Relaxed surfaces of V2O5 (Pnma)

Miller indices refer to the conventional cell with roughly a = 8.0 Å, b = 6.4 Å, c = 7.3 Å. A slab's termination, or an adsorbate's site, needn't be the most stable one. Unless it was free, the lattice is the bulk crystal's, which may come from another functional.

A (100) slab with H added as an adsorbate (1 H, 20 O and 8 V atoms, net moment 1 μB), relaxed in r2SCAN with the first 7 atoms held:
29
Lattice="6.4551 0 0 0 7.5153 0 0 0 23.3636" pbc="T T F"
O 4.833 4.072 5.889
O 0.027 2.258 7.033
O 3.182 2.26 7.035
V 4.833 3.052 7.078
O 4.839 6.478 7.605
V 1.605 1.898 7.778
O 1.606 0.142 8.067
O 4.841 3.994 8.525
V 4.838 5.775 8.998
O 1.593 2.539 9.245
O 0.207 5.643 9.435
O 3.038 5.678 9.429
V 1.605 6.609 9.477
O 4.878 0.024 9.948
O 1.611 0.112 10.794
O 3.434 2.078 11.143
V 4.852 1.087 11.222
O 6.227 2.053 11.218
V 1.663 1.962 11.521
O 4.829 5.171 11.485
O 1.589 3.766 12.118
O 4.814 0.067 12.657
V 4.821 5.825 12.934
O 1.603 1.321 13.143
V 1.589 4.64 13.567
O 3.248 5.426 13.675
O 6.396 5.458 13.671
H 1.54 1.983 13.873
O 1.557 3.522 14.701

A (100) slab with H added as an adsorbate (1 H, 20 O and 8 V atoms, net moment 1 μB), relaxed in r2SCAN with the first 7 atoms held:
29
Lattice="6.4551 0 0 0 7.5153 0 0 0 23.3636" pbc="T T F"
O 4.833 4.072 5.889
O 0.027 2.258 7.033
O 3.182 2.26 7.035
V 4.833 3.052 7.078
O 4.839 6.478 7.605
V 1.605 1.898 7.778
O 1.606 0.142 8.067
O 4.827 3.983 8.53
V 4.841 5.773 8.995
O 1.61 2.557 9.226
O 0.215 5.578 9.422
V 1.606 6.559 9.427
O 3.014 5.588 9.466
O 4.865 7.392 10.065
O 1.603 7.498 10.812
V 4.866 0.976 11.342
O 3.481 1.941 11.288
O 6.246 1.942 11.339
H 2.122 4.158 11.424
V 1.644 1.657 11.746
O 4.825 5.031 11.737
O 1.727 3.694 12.184
O 4.854 7.467 12.817
V 4.866 5.76 13.141
O 1.655 1.119 13.216
V 1.649 4.609 13.779
O 0.03 5.399 13.844
O 3.243 5.409 13.882
O 1.613 3.497 14.871

A (100) slab with H added as an adsorbate (1 H, 20 O and 8 V atoms, net moment 1 μB), relaxed in r2SCAN with the first 7 atoms held:
29
Lattice="6.4551 0 0 0 7.5153 0 0 0 23.3636" pbc="T T F"
O 4.833 4.072 5.889
O 0.027 2.258 7.033
O 3.182 2.26 7.035
V 4.833 3.052 7.078
O 4.839 6.478 7.605
V 1.605 1.898 7.778
O 1.606 0.142 8.067
O 4.808 3.992 8.54
V 4.856 5.763 8.986
O 1.618 2.569 9.21
O 0.233 5.591 9.395
V 1.598 6.615 9.478
O 3.079 5.738 9.551
O 4.984 7.429 10.065
O 1.436 0.092 10.805
V 4.969 0.769 11.486
O 6.238 2.091 11.546
O 3.53 1.566 11.624
H 5.933 3.034 11.623
O 5.207 4.564 11.889
V 1.671 1.615 12.052
O 1.831 3.434 12.562
O 5.145 7.169 12.794
V 5.152 5.429 13.245
O 1.546 0.854 13.412
V 1.903 4.348 13.993
O 3.593 5.132 13.999
O 0.211 5.152 14.07
O 1.919 3.329 15.182

A (100) slab with H added as an adsorbate (1 H, 20 O and 8 V atoms, net moment 1 μB), relaxed in r2SCAN with the first 7 atoms held:
29
Lattice="6.4551 0 0 0 7.5153 0 0 0 23.3636" pbc="T T F"
O 4.833 4.072 5.889
O 0.027 2.258 7.033
O 3.182 2.26 7.035
V 4.833 3.052 7.078
O 4.839 6.478 7.605
V 1.605 1.898 7.778
O 1.606 0.142 8.067
O 4.835 3.99 8.528
V 4.836 5.775 8.994
O 1.604 2.535 9.236
O 0.201 5.619 9.426
O 3.012 5.617 9.418
V 1.608 6.58 9.447
O 4.83 7.435 10.032
O 1.613 0.035 10.81
V 4.833 1.004 11.313
O 3.467 1.987 11.307
O 6.204 1.978 11.307
O 4.83 5.071 11.613
V 1.608 1.749 11.707
O 1.605 3.709 12.249
O 4.83 7.455 12.773
V 4.83 5.739 13.043
O 1.609 1.243 13.224
V 1.603 4.553 13.635
O 0.003 5.364 13.773
O 3.203 5.365 13.774
H 1.607 2.378 14.431
O 1.603 3.302 14.815

A (100) slab (20 O and 8 V atoms), relaxed in r2SCAN with the first 7 atoms held:
28
Lattice="6.4551 0 0 0 7.5153 0 0 0 23.3636" pbc="T T F"
O 4.833 4.072 5.889
O 0.027 2.258 7.033
O 3.182 2.26 7.035
V 4.833 3.052 7.078
O 4.839 6.478 7.605
V 1.605 1.898 7.778
O 1.606 0.142 8.067
O 4.835 3.995 8.533
V 4.836 5.763 8.991
O 1.604 2.558 9.218
O 0.193 5.652 9.44
O 3.021 5.65 9.432
V 1.608 6.605 9.464
O 4.832 7.443 10.068
O 1.612 0.089 10.794
V 4.834 0.926 11.397
O 3.422 1.883 11.426
O 6.25 1.879 11.424
O 4.829 4.973 11.637
V 1.608 1.768 11.867
O 1.606 3.537 12.325
O 4.834 7.388 12.795
V 4.831 5.632 13.077
O 1.609 1.056 13.255
V 1.604 4.478 13.781
O 3.253 5.273 13.823
O 6.408 5.269 13.822
O 1.604 3.46 14.97
